Relaxed structures: P42/mnm ZnF2(100) on P2/c MgWO4(010)

3 cells of ZnF2(100) on 2 of MgWO4(010), with [010] along [001]; the film is strained by +4.8% and −0.9% in the plane and −3.0% along its normal. The learned potential PET-MAD placed the film on the substrate, for up to three pairs of terminations. DFT then relaxed up to 6 Å on each side of the interface, with the rest of the substrate held and the rest of the film rigid, and the same atoms of each slab alone.

The interface (48 F, 16 Mg, 64 O, 16 W and 24 Zn atoms), relaxed in r2SCAN+rVV10:
168
Lattice="0.0375 4.9075 0 -9.316 0 0 0 0 53.76" pbc="T T F"
O -5.849 2.796 6.633
O -1.191 2.796 6.633
O -8.081 4.578 6.629
O -3.423 4.578 6.629
Mg -4.655 1.234 7.178
Mg 0.003 1.234 7.178
W -6.967 3.686 7.691
W -2.309 3.686 7.691
O -5.963 0.274 8.211
O -1.305 0.274 8.211
O -8.004 2.193 8.213
O -3.346 2.193 8.213
O -5.944 2.739 9.395
O -1.286 2.739 9.395
O -7.979 4.63 9.392
O -3.321 4.63 9.392
W -6.977 1.23 9.862
W -2.319 1.23 9.862
Mg -4.63 3.682 10.654
Mg 0.028 3.682 10.654
O -5.79 0.475 10.965
O -1.132 0.475 10.965
O -8.17 1.978 10.963
O -3.512 1.978 10.963
O -5.762 2.936 12.323
O -1.104 2.936 12.323
O -8.155 4.426 12.323
O -3.497 4.426 12.323
Mg -4.649 1.227 12.601
Mg 0.009 1.227 12.601
W -6.959 3.681 13.433
W -2.301 3.681 13.433
O -5.971 0.318 13.86
O -1.313 0.318 13.86
O -7.984 2.136 13.86
O -3.326 2.136 13.86
O -5.952 2.771 15.071
O -1.294 2.771 15.071
O -7.966 4.59 15.071
O -3.308 4.59 15.071
W -6.978 1.227 15.498
W -2.32 1.227 15.498
Mg -4.63 3.681 16.33
Mg 0.028 3.681 16.33
O -5.781 0.482 16.607
O -1.123 0.482 16.607
O -8.174 1.972 16.607
O -3.516 1.972 16.607
O -5.762 2.936 17.975
O -1.104 2.936 17.975
O -8.155 4.426 17.975
O -3.497 4.426 17.975
Mg -4.649 1.227 18.252
Mg 0.009 1.227 18.252
W -6.959 3.681 19.084
W -2.301 3.681 19.084
O -5.971 0.318 19.511
O -1.313 0.318 19.511
O -7.984 2.136 19.511
O -3.326 2.136 19.511
O -5.952 2.771 20.722
O -1.294 2.771 20.722
O -7.966 4.59 20.722
O -3.308 4.59 20.722
W -6.978 1.227 21.149
W -2.32 1.227 21.149
Mg -4.63 3.681 21.981
Mg 0.028 3.681 21.981
O -5.781 0.482 22.258
O -1.123 0.482 22.258
O -8.174 1.972 22.258
O -3.516 1.972 22.258
O -5.77 2.922 23.649
O -1.103 2.943 23.641
O -8.142 4.418 23.639
O -3.491 4.433 23.638
Mg -4.649 1.22 23.941
Mg 0.003 1.224 23.899
W -2.29 3.701 24.746
W -6.969 3.659 24.752
O -5.964 0.259 25.22
O -1.309 0.335 25.164
O -7.99 2.106 25.167
O -3.328 2.175 25.183
O -5.999 2.723 26.416
O -1.272 2.805 26.407
O -8.025 4.565 26.382
O -3.281 4.605 26.394
W -7.073 1.198 26.84
W -2.286 1.257 26.835
Mg -4.61 3.632 27.441
Mg -0.001 3.678 27.708
O -8.218 1.958 27.92
O -3.482 1.966 27.919
O -5.913 0.415 28.009
O -1.129 0.525 27.966
F -7.95 4.172 29.2
F -4.375 3.859 29.379
F -1.282 3.633 29.565
Zn -6.113 0.031 29.946
Zn -2.856 4.763 30.134
Zn -9.258 0.05 30.372
F -4.501 1.03 30.853
F -7.591 1.076 30.933
F -1.5 1.059 30.932
F -6.098 3.475 31.406
F -9.152 3.475 31.708
F -2.947 3.471 31.657
Zn -4.539 2.448 32.308
Zn -7.576 2.466 32.403
Zn -1.423 2.44 32.462
F -9.173 1.403 33.233
F -2.986 1.446 33.275
F -6.05 1.494 33.272
F -7.581 3.929 33.795
F -4.522 3.925 33.757
F -1.392 3.918 33.826
Zn -9.149 4.886 34.671
Zn -6.044 4.886 34.671
Zn -2.939 4.886 34.671
F -7.631 0.915 35.597
F -4.526 0.915 35.597
F -1.42 0.915 35.597
F -9.166 3.366 36.014
F -6.06 3.366 36.014
F -2.955 3.366 36.014
Zn -7.616 2.432 36.942
Zn -4.511 2.432 36.942
Zn -1.405 2.432 36.942
F -9.172 1.495 37.868
F -6.066 1.495 37.868
F -2.961 1.495 37.868
F -7.6 3.95 38.288
F -4.494 3.95 38.288
F -1.389 3.95 38.288
Zn -9.149 4.886 39.215
Zn -6.044 4.886 39.215
Zn -2.939 4.886 39.215
F -7.631 0.915 40.141
F -4.526 0.915 40.141
F -1.42 0.915 40.141
F -9.166 3.366 40.558
F -6.06 3.366 40.558
F -2.955 3.366 40.558
Zn -7.616 2.432 41.486
Zn -4.511 2.432 41.486
Zn -1.405 2.432 41.486
F -9.174 1.51 42.423
F -6.068 1.51 42.423
F -2.963 1.51 42.423
F -7.602 3.96 42.827
F -4.497 3.96 42.827
F -1.391 3.96 42.827
Zn -9.15 4.886 43.76
Zn -6.045 4.886 43.76
Zn -2.94 4.886 43.76
F -7.631 0.92 44.687
F -4.525 0.92 44.687
F -1.42 0.92 44.687
F -9.164 3.447 45.161
F -6.058 3.447 45.161
F -2.953 3.447 45.161
Zn -7.62 2.389 46.061
Zn -4.515 2.389 46.061
Zn -1.41 2.389 46.061
F -9.178 1.845 47.065
F -6.072 1.845 47.065
F -2.967 1.845 47.065

The strained slab of P42/mnm ZnF2(100) alone (48 F and 24 Zn atoms), relaxed in r2SCAN+rVV10:
72
Lattice="0.0375 4.9075 0 -9.316 0 0 0 0 32" pbc="T T F"
F -7.588 4.246 7.026
F -4.482 4.246 7.026
F -1.377 4.246 7.026
Zn -9.137 4.777 8.033
Zn -6.032 4.777 8.033
Zn -2.927 4.777 8.033
F -7.612 0.946 8.921
F -4.507 0.945 8.921
F -1.401 0.945 8.921
F -9.15 3.318 9.401
F -6.044 3.318 9.401
F -2.939 3.318 9.401
Zn -7.601 2.371 10.326
Zn -4.496 2.371 10.326
Zn -1.391 2.371 10.326
F -9.158 1.443 11.256
F -6.053 1.443 11.256
F -2.947 1.443 11.256
F -7.586 3.901 11.658
F -4.481 3.901 11.658
F -1.376 3.901 11.658
Zn -9.134 4.824 12.592
Zn -6.029 4.824 12.592
Zn -2.923 4.824 12.592
F -7.615 0.853 13.518
F -4.51 0.853 13.518
F -1.405 0.853 13.518
F -9.15 3.304 13.935
F -6.045 3.304 13.935
F -2.939 3.304 13.935
Zn -7.6 2.37 14.863
Zn -4.495 2.37 14.863
Zn -1.39 2.37 14.863
F -9.156 1.433 15.79
F -6.051 1.433 15.79
F -2.946 1.433 15.79
F -7.584 3.888 16.209
F -4.479 3.888 16.209
F -1.373 3.888 16.209
Zn -9.134 4.824 17.136
Zn -6.029 4.824 17.136
Zn -2.923 4.824 17.136
F -7.615 0.853 18.062
F -4.51 0.853 18.062
F -1.405 0.853 18.062
F -9.15 3.304 18.479
F -6.045 3.304 18.479
F -2.939 3.304 18.479
Zn -7.6 2.37 19.407
Zn -4.495 2.37 19.407
Zn -1.39 2.37 19.407
F -9.158 1.449 20.344
F -6.053 1.449 20.344
F -2.947 1.449 20.344
F -7.586 3.898 20.748
F -4.481 3.898 20.748
F -1.376 3.898 20.748
Zn -9.135 4.824 21.681
Zn -6.029 4.824 21.681
Zn -2.924 4.824 21.681
F -7.615 0.858 22.609
F -4.51 0.858 22.609
F -1.404 0.858 22.609
F -9.148 3.385 23.082
F -6.043 3.385 23.082
F -2.937 3.385 23.082
Zn -7.605 2.328 23.982
Zn -4.5 2.328 23.982
Zn -1.394 2.328 23.982
F -9.162 1.783 24.986
F -6.057 1.783 24.986
F -2.951 1.783 24.986
